Relaxed structures: P-3m1 PtSe2(0001) on P63/m Nb3Te4(11-20)

6 cells of PtSe2(0001) on 1 of Nb3Te4(11-20), with [11-20] along [0001]; the film is strained by −2.2% and −3.9% in the plane and +5.0% along its normal. The learned potential PET-MAD placed the film on the substrate, for up to three pairs of terminations. DFT then relaxed up to 6 Å on each side of the interface, with the rest of the substrate held and the rest of the film rigid, and the same atoms of each slab alone.

The interface (18 Nb, 18 Pt, 36 Se and 24 Te atoms), relaxed in r2SCAN+rVV10:
96
Lattice="3.6482 0 0 0 18.6229 0 0 0 46.08" pbc="T T F"
Te 0.914 3.087 6.716
Nb 2.739 1.362 7.977
Te 0.914 12.876 8.152
Te 0.915 17.906 8.208
Nb 2.736 4.373 8.71
Te 0.913 6.474 8.998
Nb 0.912 15.296 9.409
Nb 2.738 13.258 10.23
Te 2.736 9.895 10.272
Te 2.733 2.257 10.525
Nb 0.91 4.418 10.919
Te 2.736 15.823 11.398
Nb 0.912 8.352 11.704
Te 2.737 6.181 12.355
Te 0.915 12.452 12.367
Nb 2.736 10.254 13.055
Te 0.912 3.138 13.505
Nb 2.736 14.073 13.926
Te 0.912 8.71 14.487
Te 0.912 16.086 14.547
Nb 0.912 5.705 14.593
Nb 2.736 3.607 15.559
Te 2.736 11.848 15.605
Te 2.736 0.601 15.665
Nb 0.912 13.861 16.226
Te 2.736 6.173 16.646
Nb 0.912 17.68 17.097
Te 0.912 3.118 17.767
Te 2.736 15.482 17.782
Nb 2.736 0.94 18.447
Te 0.912 12.274 18.826
Nb 2.736 4.913 19.215
Te 0.912 7.021 19.779
Te 0.912 17.99 19.879
Nb 0.912 14.814 19.992
Nb 2.736 12.759 20.845
Te 2.736 2.67 21.007
Nb 0.913 4.752 21.345
Te 2.737 10.05 21.831
Te 2.736 15.154 22.097
Nb 0.913 8.086 22.552
Te 2.737 6.07 23.037
Se 0.909 8.402 25.178
Se 2.733 11.694 25.153
Se 0.908 14.786 25.394
Se 2.732 17.889 25.643
Se 0.908 2.288 25.904
Se 2.731 5.141 25.885
Pt 0.908 10.596 26.473
Pt 2.733 7.439 26.749
Pt 2.733 13.678 26.684
Pt 0.908 16.762 26.925
Pt 2.732 1.215 27.207
Pt 0.908 4.324 27.34
Se 2.733 9.633 27.866
Se 0.908 12.579 27.967
Se 2.732 15.646 28.203
Se 0.908 6.623 28.298
Se 0.908 0.096 28.468
Se 2.731 3.262 28.675
Se 0.907 2.316 31.262
Se 2.731 5.419 31.262
Se 0.907 8.523 31.262
Se 2.731 11.627 31.262
Se 0.907 14.731 31.262
Se 2.731 17.835 31.262
Pt 2.73 1.294 32.636
Pt 0.906 4.398 32.636
Pt 2.73 7.502 32.636
Pt 0.906 10.605 32.636
Pt 2.73 13.709 32.636
Pt 0.906 16.813 32.636
Se 0.907 0.272 34.011
Se 2.731 3.376 34.011
Se 0.907 6.48 34.011
Se 2.731 9.583 34.011
Se 0.907 12.687 34.011
Se 2.731 15.791 34.011
Se 0.911 2.376 36.816
Se 2.735 5.48 36.816
Se 0.911 8.584 36.816
Se 2.735 11.687 36.816
Se 0.911 14.791 36.816
Se 2.735 17.895 36.816
Pt 2.736 1.357 38.172
Pt 0.911 4.461 38.172
Pt 2.736 7.565 38.172
Pt 0.911 10.668 38.172
Pt 2.736 13.772 38.172
Pt 0.911 16.876 38.172
Se 0.912 0.337 39.55
Se 2.736 3.44 39.55
Se 0.912 6.544 39.55
Se 2.736 9.648 39.55
Se 0.912 12.752 39.55
Se 2.736 15.856 39.55

The strained slab of P-3m1 PtSe2(0001) alone (18 Pt and 36 Se atoms), relaxed in r2SCAN+rVV10:
54
Lattice="3.6482 0 0 0 18.6229 0 0 0 26.88" pbc="T T F"
Se 0.908 2.257 6.488
Se 2.732 5.361 6.488
Se 0.908 8.464 6.488
Se 2.732 11.568 6.488
Se 0.908 14.672 6.488
Se 2.732 17.776 6.488
Pt 2.732 1.235 7.857
Pt 0.908 4.339 7.857
Pt 2.732 7.443 7.857
Pt 0.908 10.547 7.858
Pt 2.732 13.65 7.858
Pt 0.908 16.754 7.857
Se 0.908 0.214 9.21
Se 2.732 3.317 9.21
Se 0.908 6.421 9.21
Se 2.732 9.525 9.21
Se 0.908 12.629 9.21
Se 2.732 15.733 9.21
Se 0.904 2.327 12.068
Se 2.728 5.431 12.068
Se 0.904 8.535 12.068
Se 2.728 11.639 12.068
Se 0.904 14.743 12.068
Se 2.728 17.846 12.068
Pt 2.728 1.306 13.442
Pt 0.904 4.41 13.442
Pt 2.728 7.514 13.442
Pt 0.904 10.617 13.442
Pt 2.728 13.721 13.442
Pt 0.904 16.825 13.442
Se 0.904 0.284 14.817
Se 2.729 3.388 14.817
Se 0.904 6.492 14.817
Se 2.729 9.595 14.817
Se 0.904 12.699 14.817
Se 2.729 15.803 14.817
Se 0.908 2.388 17.622
Se 2.733 5.492 17.622
Se 0.908 8.595 17.622
Se 2.733 11.699 17.622
Se 0.908 14.803 17.622
Se 2.733 17.907 17.622
Pt 2.733 1.369 18.978
Pt 0.909 4.473 18.978
Pt 2.733 7.577 18.978
Pt 0.909 10.68 18.978
Pt 2.733 13.784 18.978
Pt 0.909 16.888 18.978
Se 0.91 0.348 20.356
Se 2.734 3.452 20.356
Se 0.91 6.556 20.356
Se 2.734 9.66 20.356
Se 0.91 12.764 20.356
Se 2.734 15.867 20.356
